Relaxed crystal structures

MgAl2GeN4 (I-42m), relaxed in r2SCANh:
{"group": "I-42m", "cell": {"a": 4.492, "c": 8.691}, "sites": [["Mg", "2a", 0, 0, 0], ["Al", "4d", 0, 0.5, 0.25], ["Ge", "2b", 0, 0, 0.5], ["N", "8i", 0.2315, 0.2315, 0.3687]]}

SrMg7Al16Ge8N32 (I-42m), relaxed in r2SCANh:
{"group": "I-42m", "cell": {"a": 9.071, "c": 17.355}, "sites": [["Sr", "2a", 0, 0, 0], ["Mg", "2b", 0, 0, 0.5], ["Mg", "4c", 0, 0.5, 0], ["Mg", "8i", 0.2488, 0.2488, 0.2508], ["Al", "16j", 0.0017, 0.2483, 0.6256], ["Al", "16j", 0.0021, 0.2553, 0.873], ["Ge", "4d", 0, 0.5, 0.25], ["Ge", "4e", 0, 0, 0.2486], ["Ge", "8i", 0.2449, 0.2449, 0.4985], ["N", "8i", 0.1154, 0.1154, 0.1827], ["N", "8i", 0.1161, 0.1161, 0.6863], ["N", "8i", 0.1294, 0.1294, 0.4335], ["N", "8i", 0.1505, 0.1505, 0.9256], ["N", "16j", 0.1115, 0.3826, 0.3147], ["N", "16j", 0.1347, 0.3649, 0.5653]]}

Mg7CdAl16Ge8N32 (I-42m), relaxed in r2SCANh:
{"group": "I-42m", "cell": {"a": 9.013, "c": 17.394}, "sites": [["Mg", "2a", 0, 0, 0], ["Mg", "4c", 0, 0.5, 0], ["Mg", "8i", 0.2499, 0.2499, 0.2495], ["Cd", "2b", 0, 0, 0.5], ["Al", "16j", 0.0004, 0.2495, 0.8747], ["Al", "16j", 0.0002, 0.2517, 0.3743], ["Ge", "4d", 0, 0.5, 0.25], ["Ge", "4e", 0, 0, 0.2504], ["Ge", "8i", 0.2475, 0.2475, 0.0002], ["N", "8i", 0.1158, 0.1158, 0.3158], ["N", "8i", 0.1159, 0.1159, 0.815], ["N", "8i", 0.1324, 0.1324, 0.066], ["N", "8i", 0.1421, 0.1421, 0.5697], ["N", "16j", 0.1144, 0.384, 0.1846], ["N", "16j", 0.1342, 0.3653, 0.9345]]}

Mg7Al16SnGe8N32 (I-42m), relaxed in r2SCANh:
{"group": "I-42m", "cell": {"a": 9.052, "c": 17.407}, "sites": [["Mg", "2a", 0, 0, 0], ["Mg", "4c", 0, 0.5, 0], ["Mg", "8i", 0.2498, 0.2498, 0.2487], ["Al", "16j", 0.0002, 0.254, 0.3732], ["Al", "16j", 0.0009, 0.2488, 0.8745], ["Sn", "2b", 0, 0, 0.5], ["Ge", "4d", 0, 0.5, 0.25], ["Ge", "4e", 0, 0, 0.2506], ["Ge", "8i", 0.2454, 0.2454, 0.0007], ["N", "8i", 0.116, 0.116, 0.3159], ["N", "8i", 0.116, 0.116, 0.8144], ["N", "8i", 0.1305, 0.1305, 0.0661], ["N", "8i", 0.1486, 0.1486, 0.5737], ["N", "16j", 0.1126, 0.3836, 0.1849], ["N", "16j", 0.1342, 0.3648, 0.9347]]}

Mg8Al16Ge8PN31 (Cm), relaxed in r2SCANh:
{"group": "Cm", "cell": {"a": 12.786, "b": 12.821, "c": 10.819, "beta": 126.04}, "sites": [["Mg", "2a", 0, 0, 0], ["Mg", "2a", 0.0054, 0, 0.5061], ["Mg", "2a", 0.4923, 0, 0.5315], ["Mg", "2a", 0.5029, 0, 0.0085], ["Mg", "4b", 0.2478, 0.2532, 0.9978], ["Mg", "4b", 0.2509, 0.2506, 0.5032], ["Al", "4b", 0.0004, 0.3728, 0.7567], ["Al", "4b", 0.0069, 0.1256, 0.7573], ["Al", "4b", 0.2508, 0.1249, 0.2527], ["Al", "4b", 0.2521, 0.3745, 0.2534], ["Al", "4b", 0.2517, 0.3749, 0.7524], ["Al", "4b", 0.2531, 0.125, 0.755], ["Al", "4b", 0.491, 0.1436, 0.2367], ["Al", "4b", 0.4998, 0.3789, 0.2516], ["Ge", "2a", 0.2482, 0, 0.5031], ["Ge", "2a", 0.2521, 0, 0.0034], ["Ge", "2a", 0.7492, 0, 0.0005], ["Ge", "2a", 0.7717, 0, 0.5185], ["Ge", "4b", 0.0016, 0.2466, 0.0011], ["Ge", "4b", 0.0015, 0.2487, 0.5043], ["P", "2a", 0.5625, 0, 0.3776], ["N", "2a", 0.069, 0, 0.3722], ["N", "2a", 0.0722, 0, 0.8728], ["N", "2a", 0.2969, 0, 0.3712], ["N", "2a", 0.3034, 0, 0.8736], ["N", "2a", 0.568, 0, 0.8707], ["N", "2a", 0.7995, 0, 0.8694], ["N", "2a", 0.8077, 0, 0.3731], ["N", "4b", 0.0502, 0.2425, 0.3715], ["N", "4b", 0.0519, 0.2495, 0.8724], ["N", "4b", 0.066, 0.1325, 0.1335], ["N", "4b", 0.0672, 0.3611, 0.1307], ["N", "4b", 0.0681, 0.3611, 0.6411], ["N", "4b", 0.0696, 0.1338, 0.6363], ["N", "4b", 0.3101, 0.1195, 0.1267], ["N", "4b", 0.3155, 0.3853, 0.1319], ["N", "4b", 0.3166, 0.1155, 0.6343], ["N", "4b", 0.3205, 0.2499, 0.3723], ["N", "4b", 0.3211, 0.2506, 0.8718], ["N", "4b", 0.3261, 0.382, 0.6424]]}

Mg8InAl15Ge8N32 (I-4), relaxed in r2SCANh:
{"group": "I-4", "cell": {"a": 9.027, "c": 17.442}, "sites": [["Mg", "8g", 0.0003, 0.2492, 0.3747], ["Mg", "8g", 0, 0.7464, 0.8729], ["In", "2a", 0, 0, 0], ["Al", "2b", 0, 0, 0.5], ["Al", "2c", 0, 0.5, 0.25], ["Al", "2d", 0, 0.5, 0.75], ["Al", "4e", 0, 0, 0.2493], ["Al", "4f", 0, 0.5, 0.5003], ["Al", "8g", 0.2459, 0.2461, 0.5002], ["Al", "8g", 0.2491, 0.7502, 0.2499], ["Ge", "8g", 0.0004, 0.751, 0.6256], ["Ge", "8g", 0.0015, 0.2546, 0.1267], ["N", "8g", 0.1131, 0.1323, 0.5599], ["N", "8g", 0.1138, 0.3642, 0.6917], ["N", "8g", 0.1154, 0.635, 0.5598], ["N", "8g", 0.1148, 0.865, 0.1899], ["N", "8g", 0.1156, 0.6342, 0.0594], ["N", "8g", 0.116, 0.8659, 0.6914], ["N", "8g", 0.1169, 0.3688, 0.1918], ["N", "8g", 0.1298, 0.1472, 0.066]]}

Mg8ScAl15Ge8N32 (I-4), relaxed in r2SCANh:
{"group": "I-4", "cell": {"a": 9.025, "c": 17.42}, "sites": [["Mg", "8g", 0.0001, 0.2493, 0.3747], ["Mg", "8g", 0.0005, 0.7467, 0.8733], ["Sc", "2a", 0, 0, 0], ["Al", "2b", 0, 0, 0.5], ["Al", "2c", 0, 0.5, 0.25], ["Al", "2d", 0, 0.5, 0.75], ["Al", "4e", 0, 0, 0.2493], ["Al", "4f", 0, 0.5, 0.5002], ["Al", "8g", 0.2465, 0.2468, 0.5004], ["Al", "8g", 0.2491, 0.7502, 0.2498], ["Ge", "8g", 0.0004, 0.7509, 0.6255], ["Ge", "8g", 0.0016, 0.2538, 0.1262], ["N", "8g", 0.1133, 0.1325, 0.5598], ["N", "8g", 0.114, 0.3643, 0.6916], ["N", "8g", 0.1154, 0.6349, 0.5597], ["N", "8g", 0.1149, 0.8652, 0.1899], ["N", "8g", 0.1157, 0.6339, 0.0594], ["N", "8g", 0.1159, 0.8659, 0.6913], ["N", "8g", 0.1167, 0.3682, 0.1917], ["N", "8g", 0.1262, 0.1443, 0.064]]}

Mg7BeAl16Ge8N32 (I-42m), relaxed in r2SCANh:
{"group": "I-42m", "cell": {"a": 8.923, "c": 17.384}, "sites": [["Mg", "2a", 0, 0, 0], ["Mg", "4c", 0, 0.5, 0], ["Mg", "8i", 0.2493, 0.2493, 0.2496], ["Be", "2b", 0, 0, 0.5], ["Al", "16j", 0.0011, 0.2461, 0.6237], ["Al", "16j", 0.001, 0.2513, 0.8756], ["Ge", "4d", 0, 0.5, 0.25], ["Ge", "4e", 0, 0, 0.2489], ["Ge", "8i", 0.2454, 0.2454, 0.5007], ["N", "8i", 0.1157, 0.1157, 0.183], ["N", "8i", 0.1158, 0.1158, 0.6855], ["N", "8i", 0.1218, 0.1218, 0.4403], ["N", "8i", 0.1378, 0.1378, 0.9351], ["N", "16j", 0.1148, 0.3816, 0.3162], ["N", "16j", 0.1332, 0.3655, 0.5657]]}
